Relaxed point defects in Ga3STe2 (C2/m)

Each is one defect in a periodic cell, named by the atoms that it adds and removes. Nearby atoms may have rearranged, and its site needn't be the most stable one. Unless it was free, the lattice is the bulk crystal's, which may come from another functional.

One Ga vacancy (Ga23S8Te16, charge -1), relaxed in r2SCAN+rVV10:
47
Lattice="-5.6042 -5.8706 8.3046 -5.6042 5.8706 8.3046 -7.9392 -5.8706 -8.4878" pbc="T T T"
Ga -8.132 -5.894 -7.301
Te -11.282 -3.922 -2.789
Te -7.857 -1.996 -2.67
Te -11.165 -8.01 -2.28
S -7.881 -5.852 -2.286
Ga -10.065 -5.816 -1.361
Ga -10.213 -1.931 -1.373
Ga -6.817 -4.016 -1.293
Ga -3.407 -1.807 -1.295
Ga -13.556 -7.686 0.971
Ga -10.262 -5.816 1.046
Ga -13.504 -4.01 0.975
Ga -10.1 -1.935 1.026
Ga -6.898 -0.055 1.022
Ga -6.732 -4.02 1.143
Ga -3.376 -1.818 1.144
S -9.146 0.124 1.52
Te -12.228 -9.774 1.845
Te -9.158 -7.997 1.968
S -12.445 -5.851 1.962
S -2.316 0.017 2.174
Te -12.464 -1.975 2.321
Te -9.04 -3.919 2.461
Te -5.689 -1.952 2.461
Te -10.071 -1.966 5.684
Te -10.09 1.994 5.716
Te -6.701 3.907 5.687
Te -6.652 -3.899 5.787
S -10.059 -5.841 5.975
S -6.752 0.036 6.038
Te -13.682 -3.911 6.117
S -16.782 -5.749 6.426
Ga -12.187 -5.907 6.946
Ga -8.995 -4.012 7.015
Ga -12.369 -1.816 7.008
Ga -8.887 0.013 7.025
Ga -5.643 1.861 7.028
Ga -5.671 -1.778 7.062
Ga -15.783 -4.053 8.119
Ga -8.983 -4.019 9.449
Ga -12.315 -1.781 9.409
Ga -9.101 0.019 9.449
S -11.233 0.028 10.447
Te -11.329 -3.918 10.665
Te -7.916 -1.964 10.78
Te -7.889 1.999 10.76
Ga -11.098 -0.057 15.413

One Ga vacancy (Ga23S8Te16, charge -3), relaxed in r2SCAN+rVV10:
47
Lattice="-5.6042 -5.8706 8.3046 -5.6042 5.8706 8.3046 -7.9392 -5.8706 -8.4878" pbc="T T T"
Te -11.254 -7.854 -2.66
Te -11.251 -3.885 -2.658
Te -7.82 -1.973 -2.666
S -7.934 -5.866 -2.278
Ga -10.154 -1.794 -1.366
Ga -10.098 -5.87 -1.344
Ga -6.808 -4.031 -1.325
Ga -3.411 -1.871 -1.276
Ga -13.463 -7.715 0.987
Ga -13.454 -4.032 0.998
Ga -10.135 -1.884 1.047
Ga -10.299 -5.869 1.075
Ga -6.752 -4.039 1.101
Ga -3.39 -1.79 1.14
Ga -6.911 -0.002 1.088
S -12.424 -5.88 2.05
S -9.053 -0.005 2.016
S -2.3 -0.007 2.016
Te -12.471 -9.815 2.136
Te -12.47 -1.944 2.178
Te -9.051 -7.812 2.39
Te -9.054 -3.928 2.397
Te -5.734 -1.978 2.428
Te -13.415 -3.9 5.625
Te -10.095 -1.95 5.69
Te -10.105 1.95 5.692
Te -6.676 -3.935 5.899
Te -6.691 3.927 5.886
S -6.728 0.011 6.018
S -16.881 -5.862 6.128
S -10.094 -5.865 6.05
Ga -15.744 -4.067 6.937
Ga -12.236 -5.869 6.978
Ga -9.007 -3.996 7.036
Ga -12.41 -1.837 6.964
Ga -8.851 0.002 6.996
Ga -5.7 -1.838 7.064
Ga -5.693 1.852 7.072
Ga -15.726 -3.988 9.348
Ga -8.991 -4.091 9.45
Ga -12.353 -1.841 9.391
Ga -9.05 -0.001 9.414
S -11.22 -0.006 10.338
Te -11.335 -3.893 10.729
Te -7.898 -1.986 10.728
Te -7.895 1.983 10.729
Ga -11.189 -0.009 16.56

One Ga vacancy (Ga23S8Te16, charge -2, atomic moments summing to 0.7 μB), loosely relaxed in r2SCAN+rVV10:
47
Lattice="-5.6042 -5.8706 8.3046 -5.6042 5.8706 8.3046 -7.9392 -5.8706 -8.4878" pbc="T T T"
Te -11.241 -7.846 -2.654
Te -11.237 -3.902 -2.654
Te -7.825 -1.968 -2.696
S -7.92 -5.871 -2.262
Ga -10.13 -1.825 -1.358
Ga -10.08 -5.876 -1.322
Ga -6.809 -4.015 -1.332
Ga -3.462 -1.896 -1.282
Ga -13.479 -7.663 0.995
Ga -13.474 -4.084 0.992
Ga -10.077 -1.899 1.05
Ga -10.284 -5.876 1.104
Ga -6.74 -4.015 1.098
Ga -3.42 -1.818 1.124
Ga -6.904 0.002 1.102
S -2.21 -0.002 1.798
Te -12.513 -9.863 1.987
Te -12.517 -1.875 1.975
S -9.046 -0.003 2.031
S -12.411 -5.874 2.095
Te -9.037 -7.813 2.431
Te -9.036 -3.93 2.424
Te -5.728 -1.967 2.463
Te -13.428 -3.907 5.605
Te -10.115 -1.947 5.648
Te -10.116 1.945 5.646
S -10.101 -5.867 6.045
S -6.743 0.001 5.972
Te -6.634 -3.996 6.086
Te -6.637 3.99 6.071
S -16.946 -5.871 6.293
Ga -12.244 -5.87 6.973
Ga -15.731 -4.045 6.952
Ga -9.067 -3.974 7.03
Ga -12.415 -1.858 6.968
Ga -8.869 0.002 6.963
Ga -5.679 -1.79 7.073
Ga -5.676 1.791 7.07
Ga -9.022 -4.056 9.437
Ga -15.682 -3.972 9.359
Ga -12.348 -1.858 9.399
Ga -9.072 0.003 9.389
S -11.233 -0.002 10.327
Te -7.915 -1.97 10.721
Te -7.909 1.975 10.721
Te -11.33 -3.899 10.77
Ga -11.186 0 16.568

One Te vacancy (Ga24S8Te15, charge -2), loosely relaxed in r2SCAN+rVV10:
47
Lattice="-5.6042 -5.8706 8.3046 -5.6042 5.8706 8.3046 -7.9392 -5.8706 -8.4878" pbc="T T T"
Ga -8.078 -5.866 -7.301
Te -11.276 -7.846 -2.721
Te -7.889 -1.938 -2.587
S -7.822 -5.855 -2.352
Te -11.148 -4.061 -2.361
Ga -6.801 -4.027 -1.322
Ga -3.442 -1.84 -1.265
Ga -10.193 -1.841 -1.247
Ga -9.878 -6.125 -1.082
Ga -13.551 -7.661 1.01
Ga -9.329 -7.16 1.134
Ga -13.501 -4.12 1.064
Ga -6.787 -3.948 1.113
Ga -6.982 0.123 1.116
Ga -10.084 -1.82 1.17
Ga -3.395 -1.81 1.154
S -12.406 -5.926 1.914
S -9.115 0.198 2.048
S -2.329 0.056 2.081
Te -12.555 -9.757 2.321
Te -9.106 -4.062 2.284
Te -12.483 -1.98 2.314
Te -5.734 -1.86 2.402
Te -10.045 -1.956 5.607
Te -13.491 -3.863 5.695
Te -6.706 -3.947 5.739
Te -10.069 2.008 5.657
Te -6.702 3.888 5.772
S -16.891 -5.943 5.943
S -10.134 -5.856 6.072
S -6.713 0 6.078
Ga -12.302 -5.818 7.014
Ga -15.878 -4.045 6.966
Ga -9.042 -3.99 6.998
Ga -12.325 -1.801 7.022
Ga -8.877 0.005 6.975
Ga -5.64 -1.875 7.07
Ga -5.668 1.827 7.142
Ga -9.058 -3.951 9.426
Ga -15.826 -3.67 9.393
Ga -9.119 0.057 9.394
Ga -12.511 -1.577 9.476
S -11.204 0.141 10.393
Te -11.408 -3.754 10.697
Te -7.974 -1.93 10.739
Te -7.941 1.998 10.762
Ga -11.088 -0.014 15.387

One Te vacancy (Ga24S8Te15, charge -4), loosely relaxed in r2SCAN+rVV10:
47
Lattice="-5.6042 -5.8706 8.3046 -5.6042 5.8706 8.3046 -7.9392 -5.8706 -8.4878" pbc="T T T"
Ga -7.934 -5.848 -7.363
Te -11.275 -3.84 -2.852
Te -11.209 -7.802 -2.709
Te -7.829 -1.96 -2.681
S -7.907 -5.873 -2.23
Ga -10.214 -1.84 -1.478
Ga -10.091 -5.742 -1.271
Ga -6.839 -4.041 -1.315
Ga -3.412 -1.835 -1.291
Ga -13.391 -4.058 0.939
Ga -9.987 -1.884 0.943
Ga -13.462 -7.703 0.973
Ga -10.066 -6.331 1.134
Ga -6.627 -4.076 1.1
Ga -3.278 -1.839 1.137
Ga -6.831 0.021 1.098
S -12.397 -5.883 1.956
S -8.984 -0.078 1.956
S -2.126 -0.046 2.124
Te -12.323 -9.747 2.21
Te -12.328 -1.97 2.215
Te -9.013 -3.947 2.255
Te -5.607 -1.973 2.372
Te -13.464 -3.882 5.677
Te -10.07 1.975 5.691
Te -6.712 3.92 5.694
S -16.908 -5.904 5.795
Te -6.74 -3.883 5.767
S -10.092 -5.86 6.055
S -6.711 -0.009 6.054
Te -10.32 -1.949 6.15
Ga -12.29 -5.831 6.979
Ga -15.824 -4.079 6.981
Ga -5.57 -1.836 7.034
Ga -5.599 1.854 6.992
Ga -9.039 -4.03 7.131
Ga -8.834 0.032 7.081
Ga -12.862 -1.848 7.66
Ga -15.377 -3.713 9.392
Ga -8.978 -4.11 9.538
Ga -9.104 0.1 9.468
Ga -13.722 -1.977 10.201
S -11.191 -0.006 10.303
Te -11.27 -3.925 10.71
Te -7.881 -1.951 10.683
Te -7.755 2.018 10.735
Ga -11.058 -0.001 15.311

One Te vacancy (Ga24S8Te15, charge -3, atomic moments summing to 0.5 μB), loosely relaxed in r2SCAN+rVV10:
47
Lattice="-5.6042 -5.8706 8.3046 -5.6042 5.8706 8.3046 -7.9392 -5.8706 -8.4878" pbc="T T T"
Ga -7.943 -5.828 -7.338
Te -11.266 -3.927 -2.79
Te -11.212 -7.841 -2.671
Te -7.829 -1.974 -2.669
S -7.868 -5.846 -2.296
Ga -10.22 -1.865 -1.485
Ga -10.017 -5.828 -1.285
Ga -6.82 -4.029 -1.287
Ga -3.411 -1.826 -1.243
Ga -10.048 -1.892 0.946
Ga -13.431 -7.698 0.992
Ga -13.383 -4.058 0.969
Ga -6.627 -4.031 1.142
Ga -6.833 0.061 1.109
Ga -9.934 -6.128 1.167
Ga -3.254 -1.809 1.176
S -12.283 -5.891 1.928
S -9.004 -0.105 1.979
Te -12.259 -9.733 2.217
S -2.138 0.008 2.15
Te -9.006 -3.876 2.349
Te -12.36 -1.962 2.258
Te -5.593 -1.907 2.408
Te -13.448 -3.919 5.601
Te -10.054 1.989 5.731
Te -6.727 3.902 5.725
S -16.933 -5.945 5.769
Te -6.742 -3.882 5.783
S -10.091 -5.863 6.075
Te -10.299 -1.959 6.126
S -6.743 -0.015 6.087
Ga -15.801 -4.155 6.892
Ga -12.287 -5.837 6.984
Ga -5.619 1.836 7.024
Ga -5.598 -1.84 7.062
Ga -8.86 0.037 7.135
Ga -9.039 -4.04 7.158
Ga -12.798 -1.856 7.427
Ga -15.404 -3.949 9.298
Ga -9.128 0.09 9.529
Ga -9.03 -4.047 9.576
Ga -13.835 -2.095 9.753
S -11.222 0.032 10.354
Te -11.428 -3.757 10.665
Te -7.843 -1.942 10.734
Te -7.757 2.018 10.763
Ga -11.073 -0.013 15.329

One S vacancy (Ga24S7Te16, charge -2), loosely relaxed in r2SCAN+rVV10:
47
Lattice="-5.6042 -5.8706 8.3046 -5.6042 5.8706 8.3046 -7.9392 -5.8706 -8.4878" pbc="T T T"
Ga -8.068 -5.854 -7.299
Te -11.231 -3.982 -2.675
Te -7.892 -1.939 -2.587
Te -11.185 -7.974 -2.469
S -7.889 -5.857 -2.268
Ga -10.028 -5.9 -1.281
Ga -6.836 -3.987 -1.302
Ga -10.249 -1.882 -1.267
Ga -3.43 -1.808 -1.312
Ga -13.453 -7.764 1.041
Ga -13.555 -4.069 1.017
Ga -10.244 -5.88 1.131
Ga -6.793 -3.907 1.117
Ga -3.453 -1.776 1.112
Ga -7.152 0.33 1.144
Ga -10.297 -1.498 1.176
S -12.433 -5.883 2.019
S -2.309 0.039 2.081
Te -12.335 -9.83 2.237
Te -9.136 -3.757 2.346
Te -9.061 -7.926 2.367
Te -12.629 -2.011 2.354
Te -5.793 -1.786 2.367
Te -13.44 -3.908 5.639
Te -6.654 -3.917 5.738
Te -10.093 -1.944 5.719
Te -10.088 1.961 5.737
Te -6.682 3.867 5.779
S -16.881 -5.911 5.909
S -10.057 -5.857 5.933
S -6.72 -0.025 6.095
Ga -9.004 -4.035 6.967
Ga -12.442 -1.865 7.006
Ga -12.183 -5.83 7.054
Ga -5.645 -1.869 7.117
Ga -8.872 -0.007 7.057
Ga -5.616 1.805 7.084
Ga -15.688 -4.229 7.156
Ga -8.953 -3.979 9.393
Ga -12.379 -1.785 9.439
Ga -15.222 -4.931 9.493
Ga -9.161 0.01 9.458
S -11.316 0.091 10.387
Te -11.191 -3.77 10.734
Te -7.88 -1.95 10.745
Te -7.992 2.003 10.721
Ga -11.047 -0.025 15.387

One S vacancy (Ga24S7Te16, charge -4), loosely relaxed in r2SCAN+rVV10:
47
Lattice="-5.6042 -5.8706 8.3046 -5.6042 5.8706 8.3046 -7.9392 -5.8706 -8.4878" pbc="T T T"
Ga -8.024 -5.806 -7.303
Te -11.286 -4.131 -2.926
Te -7.883 -1.965 -2.609
Te -11.14 -8.079 -2.272
S -7.895 -5.865 -2.294
Ga -3.414 -1.776 -1.383
Ga -10.064 -5.868 -1.326
Ga -6.855 -3.987 -1.315
Ga -10.305 -2.081 -1.321
Ga -13.488 -3.98 0.931
Ga -13.551 -7.676 1.036
Ga -3.436 -1.763 1.042
Ga -9.991 -1.45 1.039
Ga -10.224 -5.734 1.099
Ga -6.785 -3.938 1.118
Ga -7.379 0.028 1.132
Ga -9.685 0.956 1.839
S -12.442 -5.802 1.961
S -2.303 0.04 2.027
Te -12.512 -9.698 2.29
Te -12.521 -1.967 2.273
Te -9.1 -7.68 2.412
Te -9.092 -3.718 2.389
Te -5.686 -1.882 2.378
Te -13.48 -3.939 5.728
Te -10.126 -1.951 5.73
Te -10.105 1.989 5.688
Te -6.647 3.888 5.74
S -9.988 -5.827 5.849
Te -6.644 -3.883 5.758
S -16.834 -5.937 5.987
S -6.752 -0.02 6.047
Ga -8.999 -4.037 6.967
Ga -12.485 -1.875 7.018
Ga -8.896 0.018 7.009
Ga -5.566 1.796 6.985
Ga -12.113 -5.854 7.1
Ga -5.641 -1.826 7.115
Ga -15.577 -4.457 7.558
Ga -9.01 -3.971 9.396
Ga -12.449 -1.815 9.443
Ga -9.176 0.058 9.41
S -11.302 0.065 10.35
Te -11.293 -3.858 10.644
Te -7.93 2.038 10.634
Te -7.972 -1.888 10.731
Ga -11.007 -0.018 15.389

One S vacancy (Ga24S7Te16, charge -1, atomic moments summing to 0.6 μB), relaxed in r2SCAN+rVV10:
47
Lattice="-5.6042 -5.8706 8.3046 -5.6042 5.8706 8.3046 -7.9392 -5.8706 -8.4878" pbc="T T T"
Ga -8.055 -5.87 -7.312
Te -11.249 -3.941 -2.646
Te -7.865 -1.957 -2.615
Te -11.212 -7.918 -2.548
S -7.892 -5.853 -2.269
Ga -10.034 -5.887 -1.304
Ga -6.82 -4.003 -1.287
Ga -10.222 -1.824 -1.348
Ga -3.438 -1.82 -1.265
Ga -13.455 -7.776 1.031
Ga -13.544 -4.069 1.026
Ga -10.253 -5.898 1.104
Ga -6.761 -3.945 1.133
Ga -10.194 -1.555 1.1
Ga -7.189 0.236 1.146
Ga -3.428 -1.791 1.157
S -12.426 -5.901 2.011
S -2.274 0.021 2.116
Te -12.304 -9.857 2.256
Te -9.066 -7.965 2.339
Te -9.113 -3.788 2.341
Te -12.535 -1.995 2.32
Te -5.798 -1.817 2.399
Te -13.44 -3.877 5.628
Te -6.684 -3.907 5.747
Te -10.083 -1.945 5.724
Te -10.079 1.966 5.75
Te -6.708 3.877 5.778
S -16.89 -5.883 5.881
S -10.11 -5.856 6.045
S -6.73 -0.018 6.107
Ga -12.276 -5.828 7.036
Ga -9.018 -4.019 7.016
Ga -12.424 -1.844 7.006
Ga -15.721 -4.153 7.059
Ga -5.65 -1.864 7.103
Ga -8.877 -0.005 7.074
Ga -5.649 1.82 7.095
Ga -15.33 -4.71 9.438
Ga -8.952 -4.007 9.438
Ga -12.35 -1.808 9.435
Ga -9.125 0.002 9.483
S -11.29 0.057 10.409
Te -11.242 -3.831 10.737
Te -7.871 -1.977 10.781
Te -7.961 1.999 10.772
Ga -11.068 -0.015 15.37

One S vacancy (Ga24S7Te16, charge -3, atomic moments summing to 0.6 μB), loosely relaxed in r2SCAN+rVV10:
47
Lattice="-5.6042 -5.8706 8.3046 -5.6042 5.8706 8.3046 -7.9392 -5.8706 -8.4878" pbc="T T T"
Ga -8.036 -5.829 -7.292
Te -11.259 -4.05 -2.8
Te -7.891 -1.947 -2.596
Te -11.158 -8.018 -2.382
S -7.893 -5.856 -2.274
Ga -10.046 -5.871 -1.291
Ga -6.839 -3.982 -1.309
Ga -10.276 -1.964 -1.3
Ga -3.416 -1.799 -1.347
Ga -13.532 -4.034 0.977
Ga -13.501 -7.732 1.052
Ga -10.228 -5.792 1.13
Ga -6.787 -3.914 1.117
Ga -3.44 -1.773 1.078
Ga -10.214 -1.511 1.12
Ga -7.223 0.192 1.157
Ga -9.644 0.907 1.417
S -12.44 -5.843 1.989
S -2.303 0.039 2.054
Te -12.393 -9.766 2.256
Te -12.595 -2.001 2.335
Te -9.091 -7.78 2.401
Te -9.109 -3.713 2.374
Te -5.727 -1.84 2.384
Te -13.453 -3.918 5.669
Te -10.107 -1.95 5.727
Te -10.092 1.969 5.713
Te -6.648 -3.901 5.754
Te -6.658 3.879 5.763
S -16.86 -5.92 5.93
S -10.016 -5.852 5.887
S -6.733 -0.028 6.078
Ga -9.005 -4.044 6.967
Ga -12.462 -1.87 7.012
Ga -8.881 0.001 7.04
Ga -5.591 1.801 7.038
Ga -12.148 -5.836 7.075
Ga -5.641 -1.853 7.128
Ga -15.642 -4.312 7.309
Ga -8.987 -3.98 9.393
Ga -12.433 -1.798 9.441
Ga -9.172 0.025 9.44
S -11.316 0.077 10.362
Te -11.245 -3.806 10.696
Te -7.934 -1.929 10.744
Te -7.966 2.013 10.683
Ga -11.022 -0.021 15.394

One interstitial Ga atom (Ga25S8Te16, charge +3), loosely relaxed in r2SCAN+rVV10:
49
Lattice="-5.6042 -5.8706 8.3046 -5.6042 5.8706 8.3046 -7.9392 -5.8706 -8.4878" pbc="T T T"
Ga -8.09 -5.983 -7.351
Te -11.293 -7.768 -2.785
Te -11.283 -3.907 -2.583
Te -7.844 -2.015 -2.616
S -7.921 -5.909 -2.268
Ga -10.068 -5.921 -1.358
Ga -10.196 -1.806 -1.394
Ga -7.026 -4.065 -1.174
Ga -3.324 -1.693 -1.135
Ga -13.569 -7.614 1
Ga -10.404 -5.742 1.051
Ga -13.587 -3.999 1.06
Ga -10.212 -1.858 1.052
Ga -6.833 0.03 1.135
Ga -6.761 -4.056 1.224
Ga -3.357 -1.83 1.284
S -9.132 0.16 1.919
S -12.488 -5.84 2.044
Te -12.353 -9.78 2.129
Te -9.09 -7.901 2.13
S -2.218 0.003 2.221
Te -9.13 -3.874 2.426
Te -12.491 -1.96 2.373
Te -5.737 -1.959 2.482
Ga -10.008 1.759 3.59
Te -13.354 -3.928 5.58
Te -6.713 -3.92 5.747
Te -6.743 3.88 5.737
S -16.919 -5.944 5.794
Te -10.05 -1.975 5.759
S -10.113 -5.885 6.084
S -6.731 -0.008 6.128
Te -10.094 1.916 6.216
Ga -15.799 -4.056 6.528
Ga -12.278 -5.896 7.006
Ga -12.407 -1.872 6.981
Ga -5.635 -1.879 7.048
Ga -9.018 -4.051 7.071
Ga -5.699 1.859 7.128
Ga -8.761 -0.207 7.234
Ga -15.756 -3.969 8.9
Ga -12.184 -1.896 9.407
Ga -8.893 -4.05 9.501
Ga -9.087 -0.061 9.629
S -11.277 -0.038 10.479
Te -11.23 -3.923 10.793
Te -7.848 -2.037 10.896
Te -7.931 1.956 10.87
Ga -11.092 -0.008 15.315

One interstitial Ga atom (Ga25S8Te16, charge -1), relaxed in r2SCAN+rVV10:
49
Lattice="-5.6042 -5.8706 8.3046 -5.6042 5.8706 8.3046 -7.9392 -5.8706 -8.4878" pbc="T T T"
Ga -8.117 -5.871 -7.208
Te -11.241 -3.9 -2.75
Te -11.24 -7.858 -2.731
Te -7.88 -1.94 -2.57
S -7.829 -5.865 -2.32
Ga -10.043 -5.873 -1.45
Ga -10.253 -1.858 -1.36
Ga -6.766 -3.999 -1.312
Ga -3.431 -1.844 -1.12
Ga -13.519 -7.69 0.898
Ga -13.492 -4.033 0.891
Ga -10.262 -5.868 0.96
Ga -6.678 -4.023 1.107
Ga -10.164 -1.892 1.058
Ga -6.887 -0.007 1.212
Ga -3.278 -1.807 1.308
S -12.41 -5.867 1.869
S -9.115 -0.011 2.071
Te -12.473 -9.762 2.349
Te -9.056 -7.804 2.33
Te -9.046 -3.941 2.33
Te -12.47 -1.967 2.367
S -2.222 -0.018 2.428
Te -5.684 -1.982 2.501
Ga -11.206 -0.002 3.999
Te -13.466 -3.942 5.731
Te -10.06 -1.979 5.719
Te -10.053 1.965 5.701
Te -6.72 -3.972 5.775
S -6.765 0.013 5.831
Te -6.746 3.954 5.784
S -16.934 -5.869 6.011
S -10.117 -5.875 6.216
Ga -5.71 -1.793 6.946
Ga -5.698 1.799 6.948
Ga -15.834 -4.027 6.951
Ga -12.388 -1.863 6.99
Ga -8.808 -0.004 6.977
Ga -12.275 -5.879 7.107
Ga -9.012 -4.045 7.18
Ga -15.754 -3.997 9.369
Ga -12.296 -1.844 9.409
Ga -9.029 0.009 9.4
Ga -8.875 -4.078 9.618
S -11.203 -0.002 10.359
Te -11.298 -3.887 10.789
Te -7.866 -1.9 10.794
Te -7.844 1.907 10.78
Ga -11.164 -0.016 15.467

One interstitial Ga atom (Ga25S8Te16, charge -3), loosely relaxed in r2SCAN+rVV10:
49
Lattice="-5.6042 -5.8706 8.3046 -5.6042 5.8706 8.3046 -7.9392 -5.8706 -8.4878" pbc="T T T"
Ga -8.07 -5.817 -7.255
Te -11.273 -7.729 -2.946
Te -11.275 -3.916 -2.686
Te -7.858 -1.997 -2.612
S -7.92 -5.854 -2.279
Ga -10.244 -1.82 -1.418
Ga -10.062 -5.913 -1.303
Ga -6.826 -4.064 -1.28
Ga -3.448 -1.865 -1.246
Ga -9.907 -8.206 0.129
Ga -12.325 -7.808 0.741
Ga -13.468 -4.062 1.047
Ga -10.136 -1.662 1.019
Ga -6.722 -3.982 1.146
Ga -6.913 0.117 1.066
Ga -10.167 -5.596 1.197
Ga -3.348 -1.832 1.162
S -8.985 0.125 2.036
S -12.327 -5.812 2.086
S -2.306 -0.016 2.157
Te -12.475 -1.954 2.321
Te -5.689 -1.88 2.377
Te -12.528 -9.812 2.514
Te -8.995 -3.629 2.471
Te -9.011 -7.557 2.639
Te -13.389 -3.983 5.482
S -16.955 -5.996 5.653
Te -10.097 1.962 5.735
Te -6.709 -3.903 5.822
Te -6.695 3.881 5.861
Te -10.243 -1.974 5.958
S -10.102 -5.894 6.062
S -6.755 -0.018 6.153
Ga -15.826 -4.081 6.559
Ga -12.273 -5.856 6.964
Ga -9.071 -4.021 7.095
Ga -5.604 -1.853 7.119
Ga -8.929 -0.019 7.094
Ga -5.629 1.797 7.118
Ga -13.153 -1.947 7.308
Ga -16.492 -5.037 8.896
Ga -8.947 -3.995 9.501
Ga -9.077 -0.01 9.491
Ga -12.33 -1.72 9.601
S -11.187 0.126 10.504
Te -7.779 -1.952 10.588
Te -11.281 -3.885 10.782
Te -7.873 1.987 10.763
Ga -11.002 0.016 15.418

One interstitial Ga atom (Ga25S8Te16, charge -2, atomic moments summing to 0.6 μB), loosely relaxed in r2SCAN+rVV10:
49
Lattice="-5.6042 -5.8706 8.3046 -5.6042 5.8706 8.3046 -7.9392 -5.8706 -8.4878" pbc="T T T"
Ga -8.04 -5.84 -7.311
Te -11.261 -7.759 -2.906
Te -11.277 -3.912 -2.655
Te -7.863 -1.997 -2.613
S -7.912 -5.857 -2.256
Ga -10.246 -1.791 -1.429
Ga -10.054 -5.902 -1.31
Ga -6.799 -4.056 -1.282
Ga -3.473 -1.863 -1.269
Ga -9.896 -8.121 0.191
Ga -12.365 -7.765 0.748
Ga -13.491 -4.066 1.049
Ga -10.125 -1.695 1.008
Ga -6.674 -3.985 1.138
Ga -3.361 -1.836 1.139
Ga -6.886 0.101 1.084
Ga -10.215 -5.639 1.23
S -8.995 0.102 2.045
S -12.365 -5.796 2.133
S -2.267 -0.024 2.097
Te -12.457 -1.957 2.298
Te -8.987 -3.648 2.41
Te -5.681 -1.885 2.41
Te -12.481 -9.839 2.451
Te -8.988 -7.535 2.701
S -16.985 -5.997 5.64
Te -13.454 -3.963 5.566
Te -10.093 1.95 5.712
Te -6.736 -3.893 5.794
Te -6.714 3.864 5.845
Te -10.274 -1.976 5.925
S -10.127 -5.883 6.045
S -6.759 -0.03 6.134
Ga -15.891 -4.111 6.585
Ga -12.273 -5.867 6.98
Ga -9.096 -4.01 7.072
Ga -5.623 -1.855 7.111
Ga -8.939 -0.037 7.078
Ga -5.656 1.785 7.121
Ga -13.12 -1.933 7.343
Ga -16.342 -4.905 8.957
Ga -8.931 -3.996 9.474
Ga -9.057 -0.019 9.482
Ga -12.321 -1.735 9.641
S -11.169 0.116 10.504
Te -7.76 -1.969 10.584
Te -11.255 -3.897 10.793
Te -7.887 2 10.763
Ga -11.054 0.01 15.356

One interstitial Ga atom (Ga25S8Te16, charge -4, atomic moments summing to 0.6 μB), loosely relaxed in r2SCAN+rVV10:
49
Lattice="-5.6042 -5.8706 8.3046 -5.6042 5.8706 8.3046 -7.9392 -5.8706 -8.4878" pbc="T T T"
Ga -8.028 -5.796 -7.27
Te -11.259 -7.857 -2.97
Te -11.249 -4.029 -2.678
Te -7.853 -1.982 -2.577
S -7.917 -5.889 -2.243
Ga -10.272 -1.893 -1.432
Ga -6.856 -4.08 -1.253
Ga -10.054 -6.004 -1.216
Ga -3.446 -1.871 -1.236
Ga -9.979 -8.257 0.153
Ga -12.365 -7.823 0.743
Ga -13.436 -4.052 1.031
Ga -10.223 -1.557 0.988
Ga -6.944 0.148 1.082
Ga -10.13 -5.477 1.212
Ga -6.775 -3.943 1.164
Ga -3.346 -1.829 1.163
S -9.014 0.181 2.043
S -12.322 -5.801 2.068
S -2.305 -0.002 2.12
Te -12.509 -1.939 2.352
Te -5.692 -1.853 2.379
Te -9.007 -3.484 2.509
Te -12.664 -9.759 2.559
Te -9.032 -7.493 2.629
Te -13.228 -3.938 5.422
S -16.992 -6.141 5.577
Te -6.695 -3.962 5.795
Te -10.106 1.936 5.773
Te -10.191 -1.953 5.918
Te -6.709 3.864 5.858
S -10.094 -5.881 6.105
S -6.716 -0.034 6.161
Ga -15.723 -4.227 6.495
Ga -12.279 -5.817 6.986
Ga -9.042 -3.978 7.085
Ga -5.546 -1.909 7.062
Ga -8.891 -0.058 7.095
Ga -5.61 1.794 7.107
Ga -13.292 -2.003 7.357
Ga -16.438 -4.856 8.876
Ga -8.931 -3.957 9.492
Ga -9.071 -0.034 9.484
Ga -12.348 -1.715 9.584
S -11.201 0.141 10.455
Te -7.819 -1.94 10.691
Te -7.85 1.969 10.735
Te -11.277 -3.871 10.764
Ga -10.952 -0.004 15.411

One interstitial Te atom (Ga24S8Te17, charge +2), relaxed in r2SCAN+rVV10:
49
Lattice="-5.6042 -5.8706 8.3046 -5.6042 5.8706 8.3046 -7.9392 -5.8706 -8.4878" pbc="T T T"
Ga -8.078 -5.897 -7.229
Te -11.251 -7.902 -2.711
Te -11.281 -3.898 -2.737
Te -7.953 -2.038 -2.493
S -7.776 -5.926 -2.448
Ga -9.949 -5.883 -1.601
Ga -6.752 -4.098 -1.368
Ga -10.286 -1.908 -1.284
Ga -3.353 -1.993 -1.182
Ga -10.086 -5.801 0.779
Ga -13.571 -7.817 0.925
Ga -13.571 -3.944 0.94
Ga -6.638 -4.028 1.051
Ga -10.178 -1.831 1.135
Ga -3.325 -1.884 1.243
Ga -6.977 -0.049 1.371
S -12.339 -5.877 1.616
S -9.151 -0.005 2.216
S -2.273 -0.033 2.22
Te -9.081 -7.767 2.259
Te -8.974 -3.892 2.252
Te -12.474 -9.752 2.35
Te -12.506 -2.016 2.398
Te -5.646 -2.036 2.503
Te -11.262 -5.904 4.039
Te -6.712 -3.989 5.73
Te -10.064 -2.055 5.71
Te -10.031 1.954 5.668
Te -6.712 3.914 5.742
Te -13.449 -4.043 5.813
S -16.906 -5.896 6.043
S -6.714 -0.032 6.02
S -10.191 -5.929 6.453
Ga -12.402 -1.884 6.939
Ga -15.851 -4.041 6.977
Ga -5.675 -1.893 6.992
Ga -8.85 -0.041 6.98
Ga -5.668 1.819 7.003
Ga -8.958 -3.987 7.133
Ga -12.447 -6.007 7.295
Ga -15.736 -4.051 9.434
Ga -12.285 -1.894 9.396
Ga -9.073 -0.039 9.408
Ga -8.919 -4.043 9.553
S -11.224 -0.042 10.328
Te -11.277 -3.899 10.781
Te -7.878 -1.952 10.813
Te -7.88 1.892 10.803
Ga -11.121 -0.029 15.441
